Relaxed structures from a DFT study of interstitial H near the interface of amorphous SiO2 on amorphous InGaZnO4

They can include metastable forms and reference structures, such as a clean host or a free molecule. Learned potentials proposed many of the starting structures, and made any amorphous part.

A periodic cell (Ga20HIn20O150Si35Zn20, net moment 1 μB), relaxed in r2SCAN:
246
Lattice="11 0 0 0 11 0 0 0 26.3236" pbc="T T T"
O 6.881 4.554 0.013
Si 9.323 10.082 0.115
O 4.751 10.305 0.062
O 7.632 9.986 0.167
O 9.782 0.556 0.43
O 6.728 1.9 0.4
O 1.549 7.486 0.512
Zn 8.846 2.146 0.61
O 4.638 3.759 0.567
Zn 0.472 5.787 0.583
Ga 6.282 0.166 0.727
O 2.149 2.516 0.717
O 2.095 10.444 0.799
In 5.412 5.81 0.956
O 9.575 6.02 1.018
O 6.678 7.465 1.158
O 9.998 9.04 1.185
Ga 0.905 8.728 1.908
Zn 2.996 3.893 1.969
In 8.661 7.557 1.952
In 1.882 1.016 2.188
O 9.043 3.245 2.174
O 1.07 4.747 2.196
O 6.054 10.799 2.487
O 4.288 5.417 2.683
Zn 4.605 9.393 2.678
O 2.678 8.467 2.829
Ga 10.684 3.635 2.86
O 10.934 7.49 3.1
O 0.718 10.268 3.132
O 6.001 2.871 3.157
O 0.451 2.043 3.335
O 3.501 10.939 3.308
O 3.14 2.547 3.422
Zn 7.856 2.504 3.472
Zn 3.648 7.008 3.736
O 8.161 8.56 3.709
Ga 5.551 4.534 3.789
O 7.014 5.658 3.907
Zn 0.798 5.924 3.898
Zn 7.391 10.299 3.867
In 5.023 1.227 3.983
Ga 2.235 9.86 4.146
O 8.55 0.838 4.226
O 5.119 8.238 4.223
O 10.354 4.554 4.497
In 10.632 0.619 4.649
In 9.96 8.196 4.824
O 2.406 6.163 4.945
Zn 6.813 7.423 4.866
Ga 2.535 2.237 5.146
O 6.142 10.912 5.273
O 1.749 0.578 5.377
In 8.395 4.968 5.377
O 4.759 4.613 5.452
O 7.283 3.172 5.58
O 2.649 9.025 5.703
O 10.629 9.853 5.79
O 4.242 1.923 5.892
O 8.59 6.982 5.902
Zn 4.997 9.331 5.928
O 0.194 7.013 6.138
In 7.906 1.241 6.341
O 10.105 1.869 6.308
O 1.851 3.576 6.267
Zn 10.855 3.665 6.304
Ga 3.142 4.99 6.282
Ga 1.906 7.537 6.51
Ga 5.628 3.518 6.716
O 6.171 7.932 6.889
In 1.945 10.502 7.231
O 9.442 4.778 7.302
O 3.036 6.402 7.45
O 8.159 10.486 7.435
Ga 9.993 6.636 7.526
O 4.23 10.159 7.547
Ga 4.473 0.983 7.603
O 6.108 1.833 7.595
Zn 10.021 9.832 7.64
O 6.577 4.919 7.656
Ga 7.497 8.803 7.814
O 3.988 3.906 7.905
O 2.725 1.264 8.185
O 1.59 8.63 8.197
Zn 10.349 1.669 8.329
Zn 5.609 6.6 8.3
O 9.193 8.134 8.322
O 8.466 2.214 8.436
Ga 2.383 3.031 8.454
O 0.292 10.995 8.493
Ga 7.968 4.029 8.556
O 0.552 3.24 8.771
O 0.344 6.168 8.822
Ga 6.778 1.487 9.375
In 2.284 6.955 9.401
O 4.354 7.622 9.498
O 6.798 9.094 9.52
O 5.01 0.725 9.689
Ga 10.781 4.664 9.671
In 4.725 9.625 9.653
Zn 4.822 4.116 9.808
O 6.606 3.31 9.914
O 8.945 4.81 9.949
Zn 0.944 9.636 9.971
O 3.117 3.031 10.261
O 6.295 6.106 10.427
O 3.483 5.562 10.609
In 8.358 9.704 10.704
O 7.664 0.726 10.812
O 2.852 10.11 10.759
O 10.336 10.282 10.909
In 3.186 1.119 10.99
O 1.401 7.987 11.114
Ga 7.937 5.815 11.178
Ga 4.794 6.746 11.288
O 0.519 4.943 11.367
O 9.792 2.456 11.459
Zn 2.367 4.268 11.54
O 9.048 7.22 11.588
In 7.753 2.687 11.736
Ga 10.622 0.849 11.855
O 1.308 1.558 12.026
O 4.765 8.474 12.078
In 0.15 6.877 12.347
O 5.749 2.487 12.363
Zn 10.548 3.806 12.621
O 7.64 4.635 12.577
O 7.525 9.509 12.639
In 2.708 8.904 12.709
O 3.644 1.094 13.095
O 4.602 5.735 13.115
Zn 8.496 7.977 13.287
O 2.186 6.846 13.435
O 9.951 0.016 13.46
Zn 7.944 0.228 13.549
O 2.488 4.169 13.482
Ga 5.779 9.232 13.49
Si 5.147 1.538 13.564
O 5.982 0.14 13.717
O 10.171 5.497 13.7
O 10.347 8.313 13.751
O 1.363 10.04 13.816
In 5.981 4.224 13.853
Si 3.147 5.623 13.918
In 1.947 2.066 14.004
O 8.246 2.097 14.006
O 10.883 2.719 14.188
Si 10.823 9.812 14.179
O 6.877 7.84 14.427
O 4.154 9.187 14.541
O 5.134 2.562 14.793
Si 9.483 2.495 14.986
Si 9.875 5.322 15.251
O 6.559 5.326 15.457
O 3.474 5.644 15.513
O 9.118 3.97 15.628
Si 7.019 6.795 15.652
O 10.322 9.903 15.746
O 8.802 6.627 15.778
O 2.146 2.089 15.988
O 0.159 5.618 16.148
H 9.303 7.404 16.085
Si 4.086 9.713 16.088
O 9.761 1.47 16.202
O 5.415 10.596 16.323
O 2.779 10.575 16.46
O 7.922 10.706 16.592
Si 9.523 10.951 16.69
Si 3.652 5.113 17.036
O 6.622 7.468 17.044
Si 2.515 1.047 17.13
O 4.508 3.771 17.073
O 4.188 8.496 17.144
Si 6.534 0.185 17.302
O 6.375 1.792 17.415
O 2.171 4.915 17.684
Si 0.659 5.463 17.678
Si 5.236 7.547 17.913
O 3.836 1.446 18
Si 5.027 2.539 17.954
O 4.49 6.131 17.986
O 1.32 0.957 18.214
O 10.013 10.716 18.202
O 0.587 6.974 18.273
O 10.641 4.509 18.496
O 6.433 10.574 18.798
Si 10.986 0.698 19.054
O 10.11 2.04 19.287
O 5.746 8.1 19.35
O 5.395 3.09 19.438
O 2.605 8.085 19.626
Si 1.153 7.374 19.73
Si 10.376 3.544 19.777
Si 5.853 9.622 19.956
O 3.151 4.035 20.423
O 4.321 9.951 20.381
O 0.364 0.031 20.464
O 0.158 8.399 20.485
O 1.314 6.005 20.56
O 0.694 3.485 20.698
Si 4.728 3.846 20.684
O 9.138 4.089 20.684
O 5.31 5.347 20.891
Si 3.328 8.793 20.906
Si 1.798 4.567 21.1
Si 0.614 9.712 21.345
O 6.721 9.773 21.294
O 4.054 7.621 21.762
O 2.169 9.518 21.762
O 4.951 2.991 22.034
Si 5.043 6.387 22.103
Si 8.826 3.958 22.273
O 6.493 6.976 22.443
O 7.534 3.029 22.513
O 1.954 4.728 22.688
O 10.805 9.837 22.709
Si 6.744 10.363 22.825
O 6.067 0.83 22.902
O 8.909 8.043 22.852
Si 6.108 2.43 23.01
O 10.157 3.411 23.003
O 8.549 5.411 22.982
O 8.323 10.606 23.14
Si 7.874 6.875 23.235
O 4.407 5.541 23.355
Si 9.431 9.476 23.433
Si 2.945 5.055 23.911
O 6.072 9.356 23.867
O 5.787 2.91 24.522
Si 10.569 3.432 24.578
O 2.384 6.345 24.726
O 0.742 2.345 24.804
O 2.977 3.685 24.783
O 7.606 6.907 24.841
O 9.718 9.414 25.009
O 2.996 0.921 25.115
O 2.84 9.083 25.074
O 10.909 4.923 25.167
O 9.135 3.162 25.328
Si 2.246 2.362 25.426
In 8.715 5.257 25.678
Si 2.761 7.577 25.718
In 6.202 8.446 25.668
Si 3.154 10.476 25.895
Si 5.949 3.221 26.104
O 4.313 7.287 26.206

A periodic cell (Ga20HIn20O150Si35Zn20, charge -1), relaxed in r2SCAN:
246
Lattice="11 0 0 0 11 0 0 0 26.3236" pbc="T T T"
Si 9.296 10.041 0.032
O 6.847 4.482 0.107
O 7.597 9.903 0.087
O 4.641 10.25 0.185
O 6.648 1.825 0.338
O 9.697 0.513 0.417
O 1.568 7.406 0.544
Zn 8.776 2.1 0.618
O 4.576 3.718 0.585
Zn 0.463 5.743 0.595
Ga 6.246 0.082 0.687
O 2.082 2.422 0.733
O 1.981 10.332 0.811
In 5.394 5.765 0.985
O 9.575 5.961 1.087
O 6.704 7.396 1.107
O 10.007 8.987 1.068
In 8.69 7.559 1.929
Ga 0.968 8.729 1.873
Zn 2.988 3.832 1.973
In 1.891 0.956 2.217
O 9.051 3.207 2.162
O 1.091 4.698 2.183
O 6.113 10.757 2.465
O 4.313 5.378 2.707
Zn 4.652 9.365 2.665
O 2.748 8.441 2.818
Ga 10.698 3.593 2.85
O 6.033 2.829 3.133
O 10.985 7.486 3.063
O 0.755 10.223 3.151
O 0.447 1.995 3.314
O 3.538 10.912 3.273
O 3.156 2.507 3.429
Zn 7.894 2.494 3.51
O 8.217 8.576 3.654
Ga 5.604 4.492 3.783
Zn 3.701 6.99 3.759
O 7.06 5.622 3.866
Zn 0.83 5.907 3.89
Zn 7.448 10.303 3.865
In 5.065 1.187 3.974
Ga 2.289 9.826 4.149
O 8.608 0.826 4.249
O 5.19 8.202 4.215
O 10.393 4.53 4.469
In 10.695 0.595 4.677
Zn 6.879 7.406 4.845
In 10.008 8.181 4.796
O 2.454 6.116 4.918
Ga 2.62 2.204 5.181
O 6.176 10.87 5.244
O 1.829 0.542 5.371
O 4.833 4.591 5.445
In 8.442 4.963 5.375
O 7.36 3.157 5.525
O 2.745 8.986 5.682
O 8.613 6.977 5.799
O 10.698 9.815 5.762
O 4.333 1.899 5.886
Zn 5.09 9.296 5.948
O 0.247 6.976 6.083
O 10.197 1.873 6.299
O 1.923 3.565 6.251
Zn 10.935 3.673 6.307
Ga 3.219 4.977 6.279
In 8.017 1.264 6.364
Ga 1.95 7.52 6.499
Ga 5.703 3.515 6.728
O 6.283 7.947 6.932
In 2.096 10.474 7.243
O 9.527 4.783 7.25
O 3.101 6.399 7.416
O 8.279 10.474 7.371
Ga 10.128 6.593 7.541
O 4.327 10.149 7.548
Ga 4.597 0.971 7.643
O 6.229 1.835 7.572
O 6.695 4.916 7.61
Zn 10.144 9.811 7.641
O 4.078 3.906 7.878
Ga 7.614 8.825 7.855
O 2.831 1.276 8.146
O 1.632 8.601 8.134
O 9.312 8.103 8.233
Zn 10.457 1.662 8.336
O 0.418 0.001 8.427
O 8.583 2.23 8.415
Zn 5.784 6.605 8.364
Ga 2.478 3.032 8.457
Ga 8.049 4.041 8.592
O 0.646 3.24 8.759
O 0.489 6.096 8.762
Ga 6.926 1.459 9.389
In 2.39 6.96 9.381
O 4.455 7.63 9.471
O 5.136 0.734 9.642
O 6.972 9.12 9.567
Ga 10.869 4.649 9.707
In 4.899 9.618 9.693
O 6.714 3.305 9.874
Zn 4.927 4.076 9.854
O 9.039 4.934 9.884
Zn 1.031 9.671 9.983
O 3.227 3.038 10.23
O 6.428 6.147 10.395
O 3.609 5.551 10.566
O 2.987 10.132 10.631
O 7.799 0.692 10.804
O 10.42 10.396 10.796
In 8.513 9.544 10.936
In 3.254 1.128 10.987
O 1.482 8.008 11.022
Ga 8.088 5.947 11.202
Ga 4.915 6.734 11.285
O 9.88 2.607 11.362
O 0.607 5.02 11.36
O 9.176 7.4 11.439
Zn 2.428 4.288 11.501
Ga 10.694 0.975 11.748
In 7.836 2.656 11.768
O 1.38 1.75 11.889
O 4.934 8.511 12.003
O 5.797 2.592 12.294
In 0.14 7.02 12.318
O 7.745 4.688 12.521
Zn 10.581 3.921 12.648
In 2.892 8.884 12.596
O 7.726 9.437 12.835
O 3.721 1.218 13.047
O 4.682 5.788 13.075
O 2.284 6.922 13.311
O 1.607 10.268 13.299
O 10.176 0.171 13.361
O 2.564 4.24 13.436
Si 5.25 1.601 13.499
Ga 5.918 9.261 13.496
O 6.074 0.198 13.575
O 10.245 5.605 13.655
O 10.616 8.524 13.743
Zn 8.104 0.157 13.823
In 1.972 2.147 13.905
O 8.284 2.106 13.869
In 6.109 4.285 13.854
Si 3.208 5.7 13.859
Si 0.185 10.039 14.012
O 10.89 2.765 14.187
Zn 8.731 8.428 14.261
O 4.25 9.342 14.467
O 6.726 7.933 14.589
O 5.285 2.59 14.755
Si 9.45 2.549 14.925
Si 9.735 5.458 15.18
O 9.005 4.037 15.444
O 8.768 10.072 15.41
H 0.366 10.281 15.445
O 6.368 5.392 15.509
O 3.397 5.808 15.466
O 8.695 6.688 15.541
Si 7.02 6.804 15.71
O 2.175 2.203 15.875
Si 4.232 9.849 16.014
O 9.504 1.492 16.146
O 0.016 5.545 16.148
O 5.579 10.705 16.347
O 2.92 10.721 16.357
Si 9.136 10.983 16.676
Si 2.55 1.168 17.015
O 4.447 3.946 16.98
Si 3.56 5.269 16.983
O 4.265 8.608 17.046
O 6.651 7.383 17.181
O 6.282 1.999 17.478
Si 6.331 0.39 17.608
O 2.097 4.968 17.625
Si 0.527 5.326 17.645
O 10.312 10.522 17.7
O 7.867 10.989 17.66
Si 4.935 2.762 17.919
Si 5.216 7.623 17.895
O 3.781 1.643 17.955
O 4.336 6.278 17.991
O 1.364 1.053 18.093
O 10.673 4.196 18.44
O 0.319 6.759 18.385
Si 0.048 0.485 18.771
O 5.72 10.887 19.024
O 10.089 1.727 19.22
O 5.261 3.308 19.409
O 5.574 8.246 19.357
Si 10.368 3.236 19.71
O 2.301 7.819 19.82
Si 0.82 7.143 19.853
Si 5.432 9.708 20.06
O 0.469 10.683 20.104
O 3.027 4.168 20.483
O 9.106 3.791 20.593
O 10.808 8.188 20.56
O 3.894 9.817 20.56
O 0.656 3.21 20.705
Si 4.606 3.953 20.7
O 0.895 5.795 20.735
O 5.238 5.423 20.962
Si 2.988 8.599 21.072
Si 1.603 4.419 21.174
Si 0.343 9.568 21.239
O 6.351 9.826 21.383
O 3.831 7.532 21.95
O 1.78 9.243 21.932
O 4.86 3.029 22.005
Si 8.744 3.875 22.167
Si 4.905 6.367 22.222
O 10.381 10.07 22.409
O 7.45 2.965 22.503
O 6.312 7.012 22.639
O 8.434 5.407 22.658
O 1.814 4.551 22.768
O 8.75 8.059 22.818
Si 6.429 10.376 22.912
O 5.815 0.868 23.014
Si 5.989 2.463 23.01
O 10.057 3.42 23.002
Si 7.811 6.803 23.172
O 8 10.574 23.259
O 4.298 5.417 23.409
Si 9.213 9.53 23.351
Si 2.839 4.926 23.947
O 5.747 9.392 23.978
O 5.724 3.007 24.515
Si 10.481 3.392 24.569
O 0.641 2.288 24.811
O 2.906 3.566 24.828
O 2.304 6.232 24.766
O 7.662 6.771 24.805
O 9.709 9.474 24.883
O 2.881 0.809 25.14
O 2.801 8.987 25.094
O 10.832 4.869 25.194
O 9.05 3.115 25.326
Si 2.144 2.257 25.445
In 6.207 8.324 25.616
Si 2.745 7.476 25.718
In 8.679 5.184 25.78
Si 3.079 10.375 25.929
Si 5.883 3.183 26.113
O 4.31 7.184 26.165

A periodic cell (Ga20HIn20O150Si35Zn20, charge +1), relaxed in r2SCAN:
246
Lattice="11 0 0 0 11 0 0 0 26.3236" pbc="T T T"
O 4.78 10.316 0.008
Si 9.308 10.071 0.086
O 7.62 9.983 0.155
O 9.778 0.553 0.316
O 6.749 1.908 0.381
O 1.561 7.49 0.495
Zn 8.869 2.146 0.596
O 4.668 3.755 0.571
Zn 0.471 5.793 0.591
Ga 6.284 0.18 0.722
O 2.179 2.524 0.727
O 2.135 10.457 0.798
In 5.414 5.803 0.934
O 9.571 6.028 1.006
O 6.7 7.442 1.102
O 10.001 9.053 1.162
In 8.667 7.57 1.931
Ga 0.932 8.723 1.91
Zn 2.998 3.899 1.993
In 1.911 1.018 2.197
O 9.046 3.233 2.166
O 1.066 4.745 2.192
O 6.058 10.79 2.476
O 4.307 5.414 2.671
Zn 4.621 9.392 2.721
O 2.705 8.466 2.826
Ga 10.687 3.624 2.858
O 6.004 2.853 3.147
O 10.942 7.487 3.076
O 0.739 10.26 3.118
O 0.441 2.02 3.301
O 3.517 10.94 3.325
O 3.14 2.547 3.439
Zn 7.862 2.498 3.473
Zn 3.66 7 3.742
O 8.161 8.558 3.679
Ga 5.564 4.519 3.783
O 7.025 5.64 3.898
Zn 0.786 5.919 3.917
Zn 7.403 10.299 3.866
In 5.04 1.221 4.004
O 8.558 0.834 4.224
O 5.139 8.218 4.24
Ga 2.242 9.863 4.153
O 10.355 4.536 4.492
In 10.644 0.624 4.65
In 9.958 8.193 4.8
O 2.417 6.141 4.922
Zn 6.83 7.408 4.877
Ga 2.567 2.224 5.173
O 6.152 10.889 5.267
O 1.759 0.571 5.38
O 4.772 4.596 5.441
In 8.395 4.947 5.383
O 7.288 3.155 5.558
O 2.668 9.015 5.694
O 10.61 9.85 5.756
O 4.27 1.908 5.912
O 8.596 6.966 5.855
Zn 5.022 9.316 5.958
O 0.198 7.001 6.089
O 10.113 1.874 6.298
O 1.87 3.573 6.266
Zn 10.875 3.667 6.327
Ga 3.162 4.993 6.275
In 7.93 1.249 6.355
Ga 1.899 7.537 6.503
Ga 5.633 3.509 6.725
O 6.211 7.938 6.915
In 2.004 10.496 7.242
O 9.454 4.775 7.282
O 3.028 6.403 7.429
O 8.182 10.492 7.429
Ga 10.01 6.627 7.5
O 6.146 1.833 7.607
O 6.603 4.913 7.638
Zn 10.05 9.831 7.63
O 4.248 10.151 7.563
Ga 4.517 0.97 7.658
O 4.01 3.918 7.891
Ga 7.521 8.825 7.853
O 2.755 1.275 8.19
O 1.57 8.623 8.157
Zn 10.371 1.667 8.329
Zn 5.655 6.604 8.338
O 9.22 8.127 8.276
O 0.328 0.006 8.446
O 8.497 2.218 8.446
Ga 2.401 3.046 8.438
Ga 7.967 4.028 8.585
O 0.564 3.256 8.735
O 0.364 6.156 8.768
Ga 6.83 1.465 9.409
In 2.284 6.966 9.383
O 4.354 7.628 9.47
O 6.841 9.091 9.562
O 5.043 0.712 9.68
Ga 10.774 4.673 9.65
In 4.761 9.61 9.72
Zn 4.845 4.118 9.827
O 6.629 3.301 9.912
O 8.939 4.902 9.915
Zn 0.931 9.651 9.956
O 3.138 3.046 10.233
O 6.264 6.088 10.406
O 3.469 5.568 10.568
O 2.841 10.123 10.713
In 8.373 9.61 10.847
O 10.313 10.331 10.816
O 7.682 0.7 10.862
In 3.146 1.13 10.943
O 1.381 8.009 11.066
Ga 7.915 5.852 11.193
O 0.53 4.976 11.314
Ga 4.767 6.737 11.295
O 9.769 2.538 11.393
Zn 2.361 4.272 11.513
O 8.96 7.303 11.626
Ga 10.57 0.907 11.771
In 7.739 2.697 11.784
O 1.268 1.606 11.929
O 4.75 8.505 12.013
O 5.713 2.526 12.344
In 0.13 6.908 12.318
Zn 10.576 3.838 12.602
O 7.604 4.669 12.58
In 2.683 8.938 12.688
O 7.555 9.471 12.763
O 3.6 1.121 13.03
O 4.556 5.733 13.068
O 9.918 0.07 13.356
O 2.44 4.178 13.446
O 2.17 6.878 13.375
Si 5.103 1.546 13.52
Zn 8.496 7.907 13.507
Ga 5.749 9.209 13.486
O 5.924 0.14 13.632
Zn 7.9 0.233 13.558
O 10.234 5.503 13.635
O 10.389 8.398 13.65
O 1.359 10.17 13.725
In 1.893 2.035 13.949
In 5.943 4.23 13.875
Si 3.099 5.636 13.874
O 8.206 2.105 13.978
O 10.848 2.685 14.136
Si 10.819 9.896 14.088
O 6.641 7.772 14.37
O 4.071 9.216 14.479
O 5.082 2.539 14.772
Si 9.447 2.542 14.95
Si 9.73 5.452 15.165
O 8.634 6.648 15.397
O 9.072 4.022 15.52
O 6.321 5.319 15.523
O 3.385 5.664 15.474
Si 6.983 6.744 15.591
O 10.343 10.026 15.651
O 2.108 2.06 15.935
Si 4.04 9.705 16.036
O 10.997 5.695 16.139
O 9.691 1.543 16.202
O 5.367 10.599 16.251
O 2.729 10.543 16.454
O 7.884 10.734 16.503
Si 9.484 10.992 16.608
Si 3.578 5.146 16.994
O 6.631 7.434 17.015
Si 2.485 1.032 17.082
O 4.374 3.767 17.063
O 4.179 8.484 17.082
Si 6.492 0.199 17.215
O 6.32 1.804 17.341
O 2.08 5.015 17.649
Si 0.536 5.468 17.618
Si 5.24 7.528 17.834
Si 4.971 2.539 17.892
O 3.801 1.424 17.964
O 4.428 6.144 17.96
O 9.965 10.713 18.129
O 1.291 0.968 18.183
O 0.431 6.943 18.359
O 10.603 4.456 18.473
O 6.399 10.585 18.721
Si 10.95 0.671 18.975
O 10.085 1.986 19.33
O 5.694 8.107 19.295
O 5.377 3.075 19.38
O 2.449 8.184 19.633
Si 1.151 7.266 19.729
Si 10.359 3.507 19.758
Si 5.82 9.631 19.87
O 4.283 9.964 20.326
O 3.152 4.011 20.404
O 0.355 10.911 20.359
Si 4.738 3.83 20.633
O 1.341 5.984 20.634
O 0.684 3.461 20.679
O 9.136 4.067 20.675
O 0.101 8.287 20.682
O 5.313 5.337 20.838
Si 3.324 8.806 20.875
Si 1.809 4.5 21.113
H 10.308 7.912 21.123
O 6.678 9.778 21.226
Si 0.657 9.797 21.425
O 4.037 7.6 21.676
O 2.182 9.515 21.796
O 4.972 2.994 21.995
Si 5.049 6.38 22.042
Si 8.831 3.938 22.262
O 6.501 6.983 22.377
O 7.547 3.009 22.529
O 1.966 4.66 22.698
O 8.97 8.025 22.717
O 10.792 9.885 22.735
Si 6.705 10.349 22.762
O 6.046 0.819 22.87
O 8.557 5.417 22.922
Si 6.104 2.42 22.99
O 10.169 3.42 23
O 8.295 10.579 23.07
Si 7.883 6.876 23.167
O 4.41 5.555 23.306
Si 9.392 9.47 23.414
O 6.071 9.323 23.808
Si 2.962 5.061 23.899
O 5.767 2.884 24.503
Si 10.588 3.464 24.576
O 2.396 6.373 24.676
O 0.768 2.387 24.808
O 3.008 3.717 24.809
O 7.656 6.96 24.77
O 9.65 9.349 24.979
O 3.004 0.94 25.105
O 10.918 4.967 25.144
O 2.845 9.099 25.058
O 9.159 3.194 25.332
Si 2.271 2.387 25.436
In 6.197 8.46 25.641
In 8.72 5.288 25.654
Si 2.768 7.588 25.696
Si 3.173 10.492 25.881
Si 5.96 3.222 26.077
O 4.32 7.288 26.18
O 6.875 4.578 26.256

A periodic cell (Ga20HIn20O150Si35Zn20, charge -1), relaxed in r2SCAN:
246
Lattice="11 0 0 0 11 0 0 0 26.3236" pbc="T T T"
O 7.65 9.878 0.13
Si 9.329 10.121 0.156
O 6.678 1.804 0.328
O 4.609 10.221 0.324
O 4.65 3.702 0.518
Zn 0.482 5.694 0.529
O 1.599 7.378 0.532
Ga 6.28 0.04 0.658
Zn 8.766 2.154 0.652
O 2.159 2.42 0.729
O 9.64 0.52 0.822
O 1.941 10.333 0.79
In 5.444 5.73 0.866
O 9.584 5.898 0.945
O 6.705 7.378 1.027
O 10.054 8.949 1.058
In 8.682 7.494 1.79
Ga 0.94 8.713 1.813
Zn 3.033 3.826 1.929
In 1.852 0.954 2.191
O 9.037 3.249 2.223
O 1.106 4.684 2.176
Zn 4.604 9.399 2.494
O 6.11 10.798 2.464
O 4.335 5.382 2.631
Ga 10.701 3.608 2.848
O 2.734 8.438 2.776
O 10.995 7.457 3.029
O 6.029 2.828 3.148
O 0.729 10.209 3.155
O 0.471 2.021 3.348
O 3.503 10.917 3.261
O 3.172 2.523 3.419
Zn 7.876 2.452 3.489
O 8.207 8.522 3.565
Ga 5.576 4.497 3.748
Zn 3.721 6.993 3.679
Zn 0.866 5.905 3.824
Zn 7.432 10.261 3.806
In 5.047 1.174 3.944
O 7.034 5.621 3.871
Ga 2.282 9.789 4.096
O 8.574 0.799 4.248
O 5.171 8.252 4.156
O 10.402 4.547 4.483
In 10.662 0.592 4.649
In 9.992 8.175 4.712
Zn 6.861 7.423 4.76
O 2.462 6.153 4.894
Ga 2.578 2.208 5.136
O 6.192 10.881 5.248
In 8.432 4.955 5.322
O 1.772 0.561 5.38
O 4.795 4.585 5.417
O 7.324 3.164 5.569
O 2.694 9.006 5.673
O 8.609 6.978 5.798
O 10.556 9.824 5.75
O 4.285 1.881 5.876
Zn 5.053 9.313 5.897
O 0.218 7.013 6.066
Ga 3.185 4.988 6.243
In 7.935 1.225 6.331
O 10.13 1.869 6.29
O 1.897 3.562 6.253
Zn 10.891 3.662 6.283
Ga 1.924 7.524 6.468
Ga 5.671 3.517 6.699
O 6.221 7.95 6.9
In 2.028 10.493 7.215
O 9.462 4.786 7.253
O 3.044 6.391 7.414
Ga 10.019 6.637 7.455
O 4.276 10.152 7.531
O 8.178 10.524 7.504
Ga 4.534 0.974 7.606
O 6.162 1.838 7.586
O 6.602 4.927 7.64
Zn 10.053 9.824 7.621
Ga 7.522 8.832 7.845
O 4.034 3.909 7.867
O 1.598 8.627 8.137
O 2.779 1.269 8.19
Zn 10.388 1.67 8.301
Zn 5.655 6.621 8.31
O 9.218 8.119 8.256
O 0.344 0.001 8.424
O 8.517 2.235 8.438
Ga 2.417 3.046 8.404
Ga 7.989 4.045 8.552
O 0.581 3.261 8.725
O 0.372 6.169 8.744
Ga 6.858 1.474 9.379
In 2.291 6.978 9.365
O 4.362 7.645 9.463
Ga 10.788 4.687 9.629
O 6.85 9.076 9.567
O 5.07 0.719 9.662
In 4.773 9.626 9.687
Zn 4.864 4.132 9.792
O 6.647 3.311 9.891
O 8.952 4.919 9.895
Zn 0.953 9.672 9.94
O 3.152 3.065 10.21
O 6.272 6.104 10.4
O 3.48 5.587 10.551
O 2.862 10.14 10.709
O 7.704 0.716 10.845
In 8.383 9.629 10.839
O 10.326 10.349 10.8
In 3.184 1.149 10.916
O 1.394 8.033 11.055
Ga 7.93 5.873 11.17
O 0.538 4.998 11.297
Ga 4.776 6.757 11.289
O 9.794 2.562 11.384
Zn 2.372 4.29 11.49
O 8.974 7.321 11.62
Ga 10.588 0.926 11.754
In 7.757 2.716 11.755
O 1.295 1.606 11.908
O 4.754 8.518 12.033
O 5.736 2.537 12.316
In 0.148 6.935 12.312
Zn 10.582 3.873 12.602
O 7.631 4.687 12.557
In 2.7 8.974 12.704
O 7.573 9.491 12.759
O 3.632 1.141 13.007
O 4.574 5.745 13.051
O 9.937 0.095 13.339
O 2.452 4.204 13.42
O 2.195 6.905 13.357
Zn 7.923 0.259 13.549
Si 5.133 1.567 13.504
Zn 8.51 7.922 13.507
Ga 5.76 9.234 13.502
O 5.952 0.162 13.636
O 10.263 5.538 13.639
O 10.402 8.427 13.642
O 1.366 10.194 13.754
In 1.911 2.047 13.922
In 5.976 4.254 13.864
Si 3.117 5.655 13.862
O 8.227 2.136 13.951
O 10.868 2.704 14.12
Si 10.817 9.924 14.102
O 6.654 7.799 14.371
O 4.096 9.29 14.51
O 5.138 2.561 14.752
Si 9.464 2.57 14.936
Si 9.761 5.489 15.177
O 8.65 6.681 15.385
O 9.093 4.053 15.495
O 6.353 5.343 15.504
O 3.402 5.693 15.455
Si 6.997 6.775 15.599
O 10.29 10.053 15.646
O 2.241 2.123 15.877
Si 4.067 9.769 16.081
O 9.692 1.568 16.178
O 0.015 5.735 16.151
O 5.391 10.665 16.322
O 2.763 10.617 16.498
O 7.886 10.79 16.623
Si 9.49 0.034 16.655
O 4.412 3.802 17.01
Si 3.581 5.165 16.983
O 6.628 7.459 17.013
Si 2.517 1.129 17.085
O 4.196 8.524 17.093
Si 6.491 0.24 17.341
O 6.32 1.849 17.473
O 2.087 4.987 17.611
Si 0.565 5.535 17.648
O 4.438 6.163 17.938
Si 5.241 7.554 17.858
O 3.792 1.529 18.026
Si 4.973 2.639 17.955
O 1.251 1.146 18.079
O 10.03 10.779 18.146
O 0.539 7.004 18.337
O 10.589 4.538 18.477
O 6.374 10.603 18.832
Si 10.995 0.775 18.989
O 10.072 2.068 19.309
O 5.714 8.104 19.309
O 5.34 3.312 19.39
O 2.562 8.02 19.728
Si 10.39 3.577 19.768
Si 1.062 7.4 19.803
Si 5.807 9.598 19.964
O 0.52 0.087 20.336
O 4.273 9.917 20.398
O 3.197 4.395 20.462
O 0.104 8.497 20.502
O 0.786 3.485 20.577
Si 4.758 4.058 20.687
O 1.115 6.064 20.708
O 9.217 4.122 20.755
O 5.469 5.484 21.038
Si 3.29 8.773 20.976
Si 1.753 4.642 21.114
O 6.649 9.674 21.339
Si 0.608 9.817 21.316
H 8.032 6.709 21.493
O 2.13 9.528 21.812
O 4.038 7.647 21.876
O 4.924 3.082 21.961
Si 8.864 3.893 22.323
Si 5.024 6.425 22.292
O 7.522 3.005 22.458
O 10.743 10.129 22.611
O 5.961 0.864 22.674
O 1.822 4.614 22.717
Si 6.667 10.416 22.81
Si 6.067 2.444 22.903
O 10.167 3.216 23.013
Si 8.006 6.877 22.972
O 8.99 8.221 22.952
O 6.302 7.014 23.062
O 8.228 10.721 23.134
O 8.621 5.262 23.208
O 4.264 5.435 23.351
Si 9.435 9.686 23.426
Si 2.83 4.941 23.919
O 5.954 9.629 24.014
O 5.744 2.832 24.446
Si 10.574 3.249 24.592
O 2.299 6.24 24.745
O 0.713 2.127 24.848
O 2.906 3.561 24.78
O 7.968 6.983 24.768
O 9.844 9.837 24.979
O 2.829 8.986 25.099
O 2.996 0.796 25.165
O 10.986 4.719 25.174
O 9.135 3.03 25.337
Si 2.223 2.229 25.437
In 6.397 8.209 25.391
In 8.755 5.202 25.506
Si 2.78 7.462 25.702
Si 5.943 3.146 26.019
Si 3.098 10.357 25.954
O 4.347 7.161 26.096
O 6.9 4.472 26.225
